Relaxed structures from a DFT study of GaAs (F-43m); in biaxial tension in (100)

They can include metastable forms, forms that only their symmetry keeps from distorting, and reference structures, such as a clean host or a free molecule. Many lattices were held, and may come from another functional.

The crystal (GaAs), relaxed in r2SCAN with its biaxial tensile strain held at 0.8% and its other strains free:
{"group": "I-4m2", "cell": {"a": 4.041, "c": 5.631}, "sites": [["As", "2d", 0, 0.5, 0.75], ["Ga", "2a", 0, 0, 0]]}

The crystal (GaAs), relaxed in r2SCAN with its biaxial tensile strain held at 2% and its other strains free:
{"group": "I-4m2", "cell": {"a": 4.089, "c": 5.572}, "sites": [["As", "2d", 0, 0.5, 0.75], ["Ga", "2a", 0, 0, 0]]}

The crystal (GaAs), relaxed in r2SCAN with its biaxial tensile strain held at 4% and its other strains free:
{"group": "I-4m2", "cell": {"a": 4.17, "c": 5.472}, "sites": [["As", "2d", 0, 0.5, 0.75], ["Ga", "2a", 0, 0, 0]]}

The crystal (GaAs), relaxed in r2SCAN with its biaxial tensile strain held at 6% and its other strains free:
{"group": "I-4m2", "cell": {"a": 4.25, "c": 5.367}, "sites": [["As", "2d", 0, 0.5, 0.75], ["Ga", "2a", 0, 0, 0]]}

The crystal (GaAs), relaxed in r2SCAN with its biaxial tensile strain held at 8% and its other strains free:
{"group": "I-4m2", "cell": {"a": 4.33, "c": 5.256}, "sites": [["As", "2d", 0, 0.5, 0.75], ["Ga", "2a", 0, 0, 0]]}

The crystal (GaAs), relaxed in r2SCAN with its biaxial tensile strain held at 10% and its other strains free:
{"group": "I-4m2", "cell": {"a": 4.41, "c": 5.143}, "sites": [["As", "2d", 0, 0.5, 0.75], ["Ga", "2a", 0, 0, 0]]}

The crystal (GaAs), relaxed in r2SCAN with its biaxial tensile strain held at 12% and its other strains free:
{"group": "I-4m2", "cell": {"a": 4.49, "c": 5.024}, "sites": [["As", "2d", 0, 0.5, 0.75], ["Ga", "2a", 0, 0, 0]]}

The crystal (GaAs), relaxed in r2SCAN with its biaxial tensile strain held at 14% and its other strains free:
{"group": "I-4m2", "cell": {"a": 4.571, "c": 4.895}, "sites": [["As", "2d", 0, 0.5, 0.75], ["Ga", "2a", 0, 0, 0]]}

The crystal (GaAs), relaxed in r2SCAN with its biaxial tensile strain held at 16% and its other strains free:
{"group": "I-4m2", "cell": {"a": 4.651, "c": 4.748}, "sites": [["As", "2d", 0, 0.5, 0.75], ["Ga", "2a", 0, 0, 0]]}

The crystal (GaAs), relaxed in r2SCAN with its biaxial tensile strain held at 18% and its other strains free:
{"group": "I-4m2", "cell": {"a": 4.731, "c": 4.578}, "sites": [["As", "2d", 0, 0.5, 0.75], ["Ga", "2a", 0, 0, 0]]}

The crystal (GaAs), relaxed in r2SCAN with its biaxial tensile strain held at 20% and its other strains free:
{"group": "I-4m2", "cell": {"a": 4.811, "c": 4.379}, "sites": [["As", "2d", 0, 0.5, 0.75], ["Ga", "2a", 0, 0, 0]]}

The crystal (GaAs), relaxed in r2SCAN with its biaxial tensile strain held at 23% and its other strains free:
{"group": "I-4m2", "cell": {"a": 4.931, "c": 3.815}, "sites": [["As", "2c", 0, 0.5, 0.25], ["Ga", "2a", 0, 0, 0]]}

The crystal (GaAs), relaxed in r2SCAN with its biaxial tensile strain held at 22.5% and its other strains free:
{"group": "I-4m2", "cell": {"a": 4.911, "c": 4.06}, "sites": [["As", "2d", 0, 0.5, 0.75], ["Ga", "2a", 0, 0, 0]]}

The crystal (GaAs), relaxed in r2SCAN with its biaxial tensile strain held at 22% and its other strains free:
{"group": "I-4m2", "cell": {"a": 4.891, "c": 4.136}, "sites": [["As", "2d", 0, 0.5, 0.75], ["Ga", "2a", 0, 0, 0]]}

The crystal (GaAs), relaxed in r2SCAN with its biaxial tensile strain held at 21.08% and its other strains free:
{"group": "I-4m2", "cell": {"a": 4.854, "c": 4.253}, "sites": [["As", "2d", 0, 0.5, 0.75], ["Ga", "2a", 0, 0, 0]]}

The crystal (GaAs), relaxed in PBEsol with its biaxial tensile strain held at 0.8% and its other strains free:
{"group": "I-4m2", "cell": {"a": 4.035, "c": 5.621}, "sites": [["As", "2d", 0, 0.5, 0.75], ["Ga", "2a", 0, 0, 0]]}

The crystal (GaAs), relaxed in PBEsol with its biaxial tensile strain held at 2% and its other strains free:
{"group": "I-4m2", "cell": {"a": 4.083, "c": 5.558}, "sites": [["As", "2d", 0, 0.5, 0.75], ["Ga", "2a", 0, 0, 0]]}

The crystal (GaAs), relaxed in PBEsol with its biaxial tensile strain held at 4% and its other strains free:
{"group": "I-4m2", "cell": {"a": 4.164, "c": 5.451}, "sites": [["As", "2d", 0, 0.5, 0.75], ["Ga", "2a", 0, 0, 0]]}

The crystal (GaAs), relaxed in PBEsol with its biaxial tensile strain held at 6% and its other strains free:
{"group": "I-4m2", "cell": {"a": 4.244, "c": 5.34}, "sites": [["As", "2d", 0, 0.5, 0.75], ["Ga", "2a", 0, 0, 0]]}

The crystal (GaAs), relaxed in PBEsol with its biaxial tensile strain held at 8% and its other strains free:
{"group": "I-4m2", "cell": {"a": 4.324, "c": 5.222}, "sites": [["As", "2d", 0, 0.5, 0.75], ["Ga", "2a", 0, 0, 0]]}

The crystal (GaAs), relaxed in PBEsol with its biaxial tensile strain held at 10% and its other strains free:
{"group": "I-4m2", "cell": {"a": 4.404, "c": 5.097}, "sites": [["As", "2d", 0, 0.5, 0.75], ["Ga", "2a", 0, 0, 0]]}

The crystal (GaAs), relaxed in PBEsol with its biaxial tensile strain held at 12% and its other strains free:
{"group": "I-4m2", "cell": {"a": 4.484, "c": 4.952}, "sites": [["As", "2d", 0, 0.5, 0.75], ["Ga", "2a", 0, 0, 0]]}

The crystal (GaAs), relaxed in PBEsol with its biaxial tensile strain held at 14% and its other strains free:
{"group": "I-4m2", "cell": {"a": 4.564, "c": 4.765}, "sites": [["As", "2d", 0, 0.5, 0.75], ["Ga", "2a", 0, 0, 0]]}

The crystal (GaAs), relaxed in PBEsol with its biaxial tensile strain held at 18% and its other strains free:
{"group": "I-4m2", "cell": {"a": 4.724, "c": 4.266}, "sites": [["As", "2d", 0, 0.5, 0.75], ["Ga", "2a", 0, 0, 0]]}

The crystal (GaAs), relaxed in PBEsol with its biaxial tensile strain held at 20% and its other strains free:
{"group": "I-4m2", "cell": {"a": 4.804, "c": 3.106}, "sites": [["As", "2c", 0, 0.5, 0.25], ["Ga", "2a", 0, 0, 0]]}

The crystal (GaAs), relaxed in PBEsol with its biaxial tensile strain held at 16% and its other strains free:
{"group": "I-4m2", "cell": {"a": 4.644, "c": 4.536}, "sites": [["As", "2d", 0, 0.5, 0.75], ["Ga", "2a", 0, 0, 0]]}

The crystal (GaAs), relaxed in RPBE with the lattice free:
{"group": "F-43m", "cell": {"a": 5.805}, "sites": [["As", "4d", 0.25, 0.25, 0.75], ["Ga", "4a", 0, 0, 0]]}

The crystal (GaAs), relaxed in RPBE with its biaxial tensile strain held at 0.8% and its other strains free:
{"group": "I-4m2", "cell": {"a": 4.138, "c": 5.769}, "sites": [["As", "2d", 0, 0.5, 0.75], ["Ga", "2a", 0, 0, 0]]}

The crystal (GaAs), relaxed in RPBE with its biaxial tensile strain held at 2% and its other strains free:
{"group": "I-4m2", "cell": {"a": 4.187, "c": 5.714}, "sites": [["As", "2d", 0, 0.5, 0.75], ["Ga", "2a", 0, 0, 0]]}

The crystal (GaAs), relaxed in RPBE with its biaxial tensile strain held at 4% and its other strains free:
{"group": "I-4m2", "cell": {"a": 4.269, "c": 5.621}, "sites": [["As", "2d", 0, 0.5, 0.75], ["Ga", "2a", 0, 0, 0]]}

The crystal (GaAs), relaxed in RPBE with its biaxial tensile strain held at 6% and its other strains free:
{"group": "I-4m2", "cell": {"a": 4.351, "c": 5.522}, "sites": [["As", "2d", 0, 0.5, 0.75], ["Ga", "2a", 0, 0, 0]]}

The crystal (GaAs), relaxed in RPBE with its biaxial tensile strain held at 8% and its other strains free:
{"group": "I-4m2", "cell": {"a": 4.433, "c": 5.426}, "sites": [["As", "2d", 0, 0.5, 0.75], ["Ga", "2a", 0, 0, 0]]}

The crystal (GaAs), relaxed in RPBE with its biaxial tensile strain held at 10% and its other strains free:
{"group": "I-4m2", "cell": {"a": 4.515, "c": 5.326}, "sites": [["As", "2d", 0, 0.5, 0.75], ["Ga", "2a", 0, 0, 0]]}

The crystal (GaAs), relaxed in RPBE with its biaxial tensile strain held at 12% and its other strains free:
{"group": "I-4m2", "cell": {"a": 4.598, "c": 5.217}, "sites": [["As", "2d", 0, 0.5, 0.75], ["Ga", "2a", 0, 0, 0]]}

The crystal (GaAs), relaxed in RPBE with its biaxial tensile strain held at 14% and its other strains free:
{"group": "I-4m2", "cell": {"a": 4.68, "c": 5.097}, "sites": [["As", "2d", 0, 0.5, 0.75], ["Ga", "2a", 0, 0, 0]]}

The crystal (GaAs), relaxed in RPBE with its biaxial tensile strain held at 16% and its other strains free:
{"group": "I-4m2", "cell": {"a": 4.762, "c": 4.974}, "sites": [["As", "2d", 0, 0.5, 0.75], ["Ga", "2a", 0, 0, 0]]}

The crystal (GaAs), relaxed in RPBE with its biaxial tensile strain held at 18% and its other strains free:
{"group": "I-4m2", "cell": {"a": 4.844, "c": 4.805}, "sites": [["As", "2d", 0, 0.5, 0.75], ["Ga", "2a", 0, 0, 0]]}

The crystal (GaAs), relaxed in RPBE with its biaxial tensile strain held at 22% and its other strains free:
{"group": "I-4m2", "cell": {"a": 5.008, "c": 4.329}, "sites": [["As", "2d", 0, 0.5, 0.75], ["Ga", "2a", 0, 0, 0]]}

The crystal (GaAs), relaxed in RPBE with its biaxial tensile strain held at 20% and its other strains free:
{"group": "I-4m2", "cell": {"a": 4.926, "c": 4.602}, "sites": [["As", "2d", 0, 0.5, 0.75], ["Ga", "2a", 0, 0, 0]]}
